Relaxed surfaces of NbAlO3 (P-62m)

Miller indices refer to the conventional cell with roughly a = 5.0 Å, c = 14.3 Å. A slab's termination, or an adsorbate's site, needn't be the most stable one. Unless it was free, the lattice is the bulk crystal's, which may come from another functional.

A (0001) slab (12 Al, 12 Nb and 36 O atoms), relaxed in r2SCAN with the first 24 atoms held:
60
Lattice="5.0313 0 0 0 8.7145 0 0 0 29.1576" pbc="T T F"
Al 0 0 12.59
Al 2.516 4.357 12.59
O 3.392 0 13.547
O 0.82 1.42 13.547
O 3.336 2.937 13.547
O 0.876 4.357 13.547
O 3.336 5.777 13.547
O 0.82 7.294 13.547
Al 2.516 1.452 14.04
Al 0 2.905 14.04
Al 0 5.81 14.04
Al 2.516 7.262 14.04
O 2.516 1.452 15.833
O 0 2.905 15.833
O 0 5.81 15.833
O 2.516 7.262 15.833
O 0 0 15.944
O 2.516 4.357 15.944
Nb 3.394 0 17.179
Nb 0.819 1.418 17.179
Nb 3.335 2.939 17.179
Nb 0.878 4.357 17.179
Nb 3.335 5.776 17.179
Nb 0.819 7.296 17.179
Al 0.015 0 7.664
O 4.255 1.339 8.647
O 4.255 7.376 8.647
O 1.552 0 8.666
O 1.689 2.9 8.789
O 4.183 4.357 8.776
O 1.689 5.814 8.789
Nb 3.372 2.884 9.949
Nb 3.372 5.83 9.949
Nb 3.302 0 10.008
Nb 0.867 1.503 10.026
Nb 0.81 4.357 9.963
Nb 0.867 7.212 10.026
O 1.53 0 11.338
O 4.246 1.338 11.316
O 1.767 3.037 11.304
O 4.061 4.357 11.289
O 1.767 5.677 11.304
O 4.246 7.377 11.316
O 0.007 0 18.402
O 2.52 1.465 18.492
O 5.024 2.904 18.491
O 2.51 4.357 18.529
O 5.024 5.811 18.491
O 2.52 7.249 18.492
Al 0.019 2.801 20.313
Al 2.483 4.357 20.341
Al 0.019 5.914 20.313
Al 2.526 1.363 20.379
Al 2.526 7.351 20.379
O 3.368 2.921 20.739
O 0.782 4.357 20.701
O 3.368 5.793 20.739
O 3.401 0 20.785
O 0.964 1.6 20.928
O 0.964 7.115 20.928

A (10-12) slab (18 Al, 18 Nb and 54 O atoms), relaxed in r2SCAN:
90
Lattice="5.0313 0 0 0 16.8124 0 0 0 25.9194" pbc="T T F"
O 3.515 9.078 7.335
O 2.664 6.384 7.398
O 4.511 11.602 7.418
Nb 3.325 4.748 8.076
Al 4.795 9.914 8.075
Nb 0.772 12.907 8.092
Al 2.541 7.98 8.158
O 2.356 3.05 8.371
O 0.857 8.48 8.525
O 1.67 11.157 8.641
O 3.319 0.015 8.672
O 4.978 5.768 8.812
O 4.419 14.104 8.87
Al 4.855 0.421 9.165
Nb 3.319 12.303 9.176
Nb 0.764 3.996 9.253
Al 5.016 7.362 9.579
O 0.008 2.034 9.743
O 3.309 7.736 9.838
O 4.28 10.46 9.77
O 2.516 4.991 9.87
O 1.62 13.383 9.939
O 0.828 16.037 9.88
Al 2.499 16.465 10.132
Nb 3.293 3.163 10.426
Nb 0.911 11.51 10.536
Al 5.001 14.442 10.618
O 2.481 1.239 11.024
O 0.868 7.03 11.093
O 1.769 9.612 11.137
O 4.287 12.717 11.063
O 3.384 15.32 11.139
O 4.99 4.29 11.188
Al 2.523 7.842 11.516
Nb 3.399 10.817 11.709
Nb 0.801 2.387 11.753
Al 5.018 5.877 12.078
O 5.001 0.587 12.297
O 3.322 6.283 12.288
O 4.078 8.914 12.259
O 0.805 14.587 12.32
O 2.493 3.543 12.4
O 1.765 11.857 12.512
Al 2.502 14.964 12.617
Nb 3.36 1.631 12.96
Nb 0.828 10.037 12.96
Al 2.502 5.109 13.303
O 1.765 8.216 13.408
O 2.493 16.531 13.52
O 5.001 2.674 13.623
O 0.805 5.486 13.6
O 3.322 13.791 13.632
O 4.078 11.159 13.66
Al 5.018 14.197 13.841
Nb 0.801 0.874 14.166
Nb 3.399 9.256 14.211
Al 2.523 12.232 14.404
O 4.99 15.784 14.732
O 3.384 4.754 14.78
O 1.769 10.462 14.782
O 0.868 13.044 14.827
O 2.481 2.022 14.895
O 4.287 7.357 14.856
Al 5.001 5.632 15.302
Nb 0.911 8.563 15.383
Nb 3.293 0.098 15.493
Al 2.499 3.609 15.788
O 0.828 4.036 16.04
O 1.62 6.69 15.98
O 2.516 15.083 16.05
O 4.28 9.614 16.15
O 3.309 12.338 16.081
O 0.008 1.227 16.176
Al 5.016 12.712 16.341
Nb 3.319 7.771 16.744
Nb 0.764 16.077 16.667
Al 4.855 2.84 16.754
O 4.419 5.969 17.05
O 4.978 14.305 17.107
O 3.319 3.246 17.248
O 1.67 8.916 17.278
O 0.857 11.594 17.394
O 2.356 0.211 17.548
Nb 0.772 7.166 17.828
Al 4.795 10.16 17.844
Al 2.541 12.094 17.762
Nb 3.325 15.325 17.843
O 4.511 8.472 18.502
O 2.664 13.689 18.521
O 3.515 10.995 18.585

A (0001) slab (6 Al, 6 Nb and 18 O atoms), relaxed in r2SCAN with the first 12 atoms held:
30
Lattice="5.0313 0 0 -2.5157 4.3572 0 0 0 27.8782" pbc="T T F"
Al 0 0 11.311
O 3.392 0 12.267
O 0.82 1.42 12.267
O -1.696 2.937 12.267
Al 2.516 1.452 12.76
Al 0 2.905 12.76
O 2.516 1.452 14.554
O 0 2.905 14.554
O 0 0 14.664
Nb 3.394 0 15.899
Nb 0.819 1.418 15.899
Nb -1.697 2.939 15.899
O 1.61 0 7.564
O -0.805 1.394 7.564
O 1.711 2.963 7.564
Nb 3.264 0 8.715
Nb 0.884 1.531 8.715
Nb -1.632 2.827 8.715
O 1.514 0 10.044
O -0.757 1.311 10.044
O 1.759 3.046 10.044
O 0 0 17.147
O 2.516 1.452 17.249
O 0 2.905 17.249
Al 2.516 1.452 19.03
Al 0 2.905 19.03
O 3.353 0 19.579
O 0.839 1.454 19.579
O -1.676 2.904 19.579
Al 0 0 20.471

A (10-13) slab (24 Al, 24 Nb and 72 O atoms), relaxed in r2SCAN with the first 45 atoms held:
120
Lattice="5.0313 0 0 2.5157 19.4315 0 0 0 27.5769" pbc="T T F"
O 5.907 10.938 11.445
O 6.572 17.477 11.502
Nb 5.886 15.504 11.71
O 3.336 0.656 11.956
O 6.777 13.49 11.962
O 2.516 7.292 12.057
Al 2.516 11.645 12.089
Nb 3.394 5.319 12.226
Al 5.031 9.596 12.188
Al 5.031 1.042 12.264
O 2.516 3.346 12.395
Al 5.031 18.424 12.363
O 3.336 9.982 12.496
O 4.261 16.58 12.49
Nb 3.371 14.565 12.742
O 4.056 12.592 12.95
O 3.392 19.132 13.007
O 5.031 6.233 13.057
Nb 0.819 4.365 13.275
Al 2.516 8.619 13.263
O 5.031 2.369 13.47
O 5.851 8.962 13.619
O 6.777 15.444 13.739
Nb 5.837 13.569 13.838
O 1.745 11.694 13.937
O 5.851 18.177 14.057
O 2.516 5.338 14.206
Nb 3.335 3.342 14.4
Al 2.516 18.52 14.413
O 2.516 1.474 14.619
O 3.392 8.007 14.669
O 4.056 14.546 14.726
Nb 3.371 12.573 14.934
O 4.261 10.559 15.186
O 3.336 17.156 15.18
O 5.031 4.361 15.281
Al 5.031 8.714 15.313
Nb 0.878 2.388 15.45
Al 2.516 6.664 15.412
Al 5.031 17.543 15.488
O 5.031 0.415 15.619
Al 2.516 15.493 15.587
O 5.851 7.051 15.72
O 6.777 13.649 15.714
Nb 5.886 11.634 15.966
Nb 3.114 0.037 7.497
O 6.676 17.756 7.541
O 3.344 4.409 7.638
O 2.728 11.11 7.72
O 2.4 7.563 8.014
Nb 3.322 9.346 8.058
O 1.405 0.92 8.181
Al 4.84 4.836 8.246
O 3.625 13.776 8.217
Nb 3.346 18.378 8.504
O 0.793 3.471 8.667
O 4.255 16.409 8.715
Al 2.628 12.521 8.794
Al 2.475 3.891 9.022
Nb 5.829 8.346 9.033
O 4.995 10.173 8.967
O 5.053 6.298 9.114
Al 4.952 14.447 9.059
Al 5.085 1.775 9.218
O 5.957 12.891 9.233
O 4.254 0.08 9.282
Nb 5.853 17.5 9.525
O 6.507 15.514 9.685
O 3.399 2.563 9.766
O 2.537 9.191 9.866
Nb 3.313 7.296 10.022
Al 5.053 11.587 10.029
O 2.499 5.259 10.211
O 3.348 11.911 10.393
O 4.236 18.385 10.522
Nb 3.303 16.491 10.6
O 4.253 14.613 10.777
O 0.849 1.669 10.854
O 5.012 8.24 10.995
Al 2.538 2.018 11.212
Nb 0.826 6.275 11.166
O 5.027 4.4 11.377
O 1.534 9.681 16.174
O 5.941 16.221 16.195
O 2.508 3.305 16.292
Nb 3.344 1.437 16.511
Al 5.035 5.705 16.474
O 5.016 18.898 16.685
O 3.343 6.008 16.808
O 4.259 12.514 16.91
O 4.257 8.72 17.145
Nb 3.311 10.61 17.094
O 3.407 15.239 17.276
O 5.014 2.455 17.456
Al 5.105 15.603 17.629
Nb 0.803 0.419 17.654
O 2.546 17.952 17.825
O 0.823 5.182 17.95
O 6.475 11.625 18.016
Nb 5.856 9.594 18.142
O 1.732 7.724 18.163
Al 2.463 5.99 18.419
O 6.045 14.317 18.411
Al 5.072 12.805 18.54
O 2.535 1.411 18.563
Nb 5.839 18.811 18.648
Al 4.934 3.834 18.67
O 5.024 16.985 18.709
Al 2.722 14.631 18.882
O 3.252 4.227 18.97
O 4.192 10.438 19.003
Nb 3.152 8.659 19.243
Al 2.278 2.884 19.416
O 3.716 13.34 19.422
O 3.478 6.809 19.627
Nb 3.348 17.81 19.631
O 4.924 0.142 19.675
O 0.773 3.258 20.026
O 1.667 9.454 20.01
O 2.805 16.022 19.968

A (11-23) slab (30 Al, 30 Nb and 90 O atoms), relaxed in r2SCAN with the first 60 atoms held:
150
Lattice="8.7145 0 0 4.3572 16.2379 0 0 0 25.9172" pbc="T T F"
O 1.452 4.049 11.011
O 4.357 3.951 10.96
O 7.262 4.049 11.011
Nb 2.939 2.477 11.111
Nb 5.776 2.477 11.111
Nb 8.714 2.45 11.163
Al 7.262 15.147 11.155
Al 10.167 15.147 11.155
O 4.357 12.014 11.25
O 7.38 11.919 11.431
O 10.049 11.919 11.431
O 5.777 14.329 11.651
O 8.714 14.303 11.701
O 11.652 14.329 11.651
Al 7.262 5.637 11.845
Al 10.167 5.637 11.845
O 2.905 0.497 11.988
O 5.81 0.497 11.988
O 8.714 0.595 12.039
Nb 4.357 10.017 12.213
O 8.714 8.507 12.25
Nb 7.234 9.995 12.257
Nb 10.195 9.995 12.257
O 3.023 8.411 12.431
O 5.692 8.411 12.431
Al 4.357 6.921 12.519
Al 8.714 12.694 12.708
O 2.937 5.693 12.8
O 5.777 5.693 12.8
O 8.714 5.666 12.85
O 8.714 2.782 13.187
O 2.905 2.88 13.239
O 5.81 2.88 13.239
Nb 1.418 1.308 13.339
Nb 7.296 1.308 13.339
Nb 4.357 1.28 13.391
Al 5.81 13.978 13.382
Al 11.619 13.978 13.382
O 8.714 10.845 13.478
O 3.023 10.75 13.659
O 5.692 10.75 13.659
O 4.357 13.134 13.928
O 7.294 13.16 13.879
O 10.135 13.16 13.879
Al 2.905 4.468 14.072
Al 5.81 4.468 14.072
O 5.81 15.566 14.215
O 11.619 15.566 14.215
O 8.714 15.664 14.267
Nb 8.714 8.848 14.441
O 4.357 7.337 14.478
Nb 2.877 8.825 14.484
Nb 5.838 8.825 14.484
Al 8.714 5.751 14.746
O 7.38 7.242 14.659
O 10.049 7.242 14.659
Al 4.357 11.525 14.936
O 1.42 4.523 15.028
O 7.294 4.523 15.028
O 4.357 4.497 15.077
O 5.806 2.874 7.693
O 2.884 2.95 7.668
O 8.728 2.62 7.814
Nb 7.229 12.24 7.836
Nb 4.327 12.258 7.828
O 5.553 10.598 7.926
O 11.471 10.732 7.94
O 8.9 10.803 7.882
Nb 10.155 12.419 7.851
O 5.713 7.819 8.285
Al 10.189 9.23 8.294
O 2.972 8.199 8.361
Al 4.582 9.032 8.414
O 8.96 8.084 8.496
Al 8.683 14.848 8.465
Nb 1.441 3.64 8.743
Nb 7.255 3.589 8.747
O 8.692 4.929 8.663
Nb 4.345 3.621 8.824
O 5.801 5.064 8.816
O 2.899 5.177 8.785
Al 7.26 0.142 8.874
Al 1.422 0.174 8.89
O 5.684 13.087 9.177
O 8.654 13.156 9.199
O 11.766 13.167 9.211
O 7.251 15.519 9.41
O 10.134 15.511 9.417
Al 5.788 6.662 9.511
Al 2.856 6.777 9.506
O 4.355 15.504 9.482
O 1.47 1.696 9.8
O 7.246 1.667 9.805
O 4.349 1.769 9.819
Nb 5.845 11.167 10.023
Nb 8.701 11.215 10.013
O 4.346 9.727 10.097
O 10.164 9.726 10.115
Nb 11.592 11.254 10.052
Al 8.613 7.851 10.167
O 7.352 9.639 10.212
Al 4.363 13.903 10.487
O 4.321 6.832 10.584
O 7.233 6.803 10.558
O 10.132 6.855 10.586
O 4.357 1.585 15.495
O 1.506 1.681 15.479
O 7.208 1.681 15.479
Nb 2.915 0.067 15.572
Nb 5.8 0.067 15.572
Nb 8.714 0.15 15.638
O 7.29 9.515 15.745
O 10.139 9.515 15.744
O 4.357 9.678 15.663
Al 7.209 12.666 15.657
Al 10.22 12.666 15.657
O 5.753 11.824 16.08
O 11.676 11.825 16.08
O 8.715 11.925 16.111
Al 1.48 3.343 16.413
Al 7.234 3.343 16.413
O 7.219 14.323 16.484
O 10.21 14.323 16.484
O 4.357 14.527 16.567
O 8.715 6.319 16.658
Nb 4.358 7.859 16.742
Al 4.357 4.904 16.84
Nb 7.236 7.733 16.751
Nb 10.194 7.732 16.752
O 3.082 6.294 17.005
O 5.632 6.294 17.005
Al 4.357 2.137 17.235
O 8.714 3.365 17.229
O 3.106 3.461 17.195
O 5.609 3.461 17.195
O 3.084 0.627 17.646
O 5.63 0.626 17.646
Al 8.715 10.68 17.638
O 8.714 0.498 17.699
O 8.715 8.767 17.744
Al 2.922 10.76 17.71
Al 5.793 10.759 17.71
O 2.915 8.848 17.766
O 5.799 8.848 17.766
Nb 8.714 15.211 17.765
Nb 5.794 15.306 17.769
Nb 11.635 15.306 17.768
O 7.282 11.268 18.314
O 10.148 11.269 18.314
O 4.357 11.217 18.463

A (11-23) slab (30 Al, 30 Nb and 90 O atoms), relaxed in r2SCAN with the first 60 atoms held:
150
Lattice="8.7145 0 0 4.3572 16.2379 0 0 0 25.9172" pbc="T T F"
O 1.452 4.049 11.011
O 4.357 3.951 10.96
O 7.262 4.049 11.011
Nb 2.939 2.477 11.111
Nb 5.776 2.477 11.111
Nb 8.714 2.45 11.163
Al 7.262 15.147 11.155
Al 10.167 15.147 11.155
O 4.357 12.014 11.25
O 7.38 11.919 11.431
O 10.049 11.919 11.431
O 5.777 14.329 11.651
O 8.714 14.303 11.701
O 11.652 14.329 11.651
Al 7.262 5.637 11.845
Al 10.167 5.637 11.845
O 2.905 0.497 11.988
O 5.81 0.497 11.988
O 8.714 0.595 12.039
Nb 4.357 10.017 12.213
O 8.714 8.507 12.25
Nb 7.234 9.995 12.257
Nb 10.195 9.995 12.257
O 3.023 8.411 12.431
O 5.692 8.411 12.431
Al 4.357 6.921 12.519
Al 8.714 12.694 12.708
O 2.937 5.693 12.8
O 5.777 5.693 12.8
O 8.714 5.666 12.85
O 8.714 2.782 13.187
O 2.905 2.88 13.239
O 5.81 2.88 13.239
Nb 1.418 1.308 13.339
Nb 7.296 1.308 13.339
Nb 4.357 1.28 13.391
Al 5.81 13.978 13.382
Al 11.619 13.978 13.382
O 8.714 10.845 13.478
O 3.023 10.75 13.659
O 5.692 10.75 13.659
O 4.357 13.134 13.928
O 7.294 13.16 13.879
O 10.135 13.16 13.879
Al 2.905 4.468 14.072
Al 5.81 4.468 14.072
O 5.81 15.566 14.215
O 11.619 15.566 14.215
O 8.714 15.664 14.267
Nb 8.714 8.848 14.441
O 4.357 7.337 14.478
Nb 2.877 8.825 14.484
Nb 5.838 8.825 14.484
Al 8.714 5.751 14.746
O 7.38 7.242 14.659
O 10.049 7.242 14.659
Al 4.357 11.525 14.936
O 1.42 4.523 15.028
O 7.294 4.523 15.028
O 4.357 4.497 15.077
O 8.728 2.816 7.717
O 5.807 2.871 7.744
O 2.884 2.968 7.695
Nb 7.239 12.229 7.838
Nb 4.327 12.256 7.823
O 5.555 10.599 7.926
O 11.476 10.73 7.939
O 8.904 10.793 7.882
Nb 10.151 12.415 7.853
O 5.705 7.816 8.283
Al 10.185 9.231 8.293
O 2.969 8.2 8.361
Al 4.578 9.036 8.411
O 8.958 8.083 8.498
Al 8.687 14.844 8.478
Nb 4.346 3.601 8.753
Nb 1.398 3.704 8.784
Nb 7.328 3.651 8.776
O 8.696 5.036 8.751
O 5.798 5.063 8.822
O 2.9 5.187 8.788
Al 7.306 0.132 8.862
Al 1.381 0.158 8.875
O 5.692 13.077 9.161
O 8.655 13.148 9.206
O 11.765 13.161 9.204
O 7.246 15.522 9.406
O 10.145 15.516 9.413
Al 5.783 6.665 9.514
Al 2.856 6.787 9.511
O 4.357 15.486 9.569
O 1.471 1.71 9.772
O 7.248 1.689 9.781
O 4.355 1.78 9.834
Nb 5.847 11.165 10.023
Nb 8.702 11.21 10.015
O 4.347 9.726 10.097
O 10.167 9.723 10.117
Nb 11.592 11.253 10.051
Al 8.612 7.848 10.168
O 7.35 9.636 10.213
Al 4.361 13.898 10.504
O 4.32 6.833 10.588
O 7.226 6.808 10.564
O 10.135 6.86 10.593
O 4.357 1.584 15.495
O 1.506 1.681 15.478
O 7.208 1.681 15.478
Nb 2.914 0.067 15.57
Nb 5.8 0.066 15.57
Nb 8.714 0.15 15.638
O 7.292 9.515 15.747
O 10.138 9.515 15.746
O 4.356 9.678 15.664
Al 7.209 12.664 15.656
Al 10.22 12.664 15.656
O 5.752 11.825 16.081
O 11.677 11.825 16.081
O 8.714 11.925 16.111
Al 1.48 3.344 16.413
Al 7.234 3.343 16.413
O 7.219 14.323 16.483
O 10.21 14.323 16.483
O 4.357 14.525 16.567
O 8.715 6.316 16.655
Nb 4.358 7.859 16.742
Al 4.357 4.904 16.841
Nb 7.235 7.732 16.751
Nb 10.194 7.732 16.752
O 3.083 6.291 17.006
O 5.632 6.291 17.006
Al 4.357 2.137 17.234
O 8.714 3.362 17.229
O 3.106 3.458 17.195
O 5.609 3.458 17.195
O 3.084 0.622 17.645
O 5.63 0.622 17.645
Al 8.715 10.679 17.64
O 8.715 0.493 17.703
O 8.715 8.767 17.746
Al 2.922 10.76 17.712
Al 5.793 10.76 17.712
O 2.916 8.85 17.768
O 5.799 8.851 17.768
Nb 8.714 15.207 17.762
Nb 5.793 15.301 17.769
Nb 11.636 15.302 17.769
O 7.282 11.272 18.314
O 10.147 11.272 18.314
O 4.357 11.221 18.464
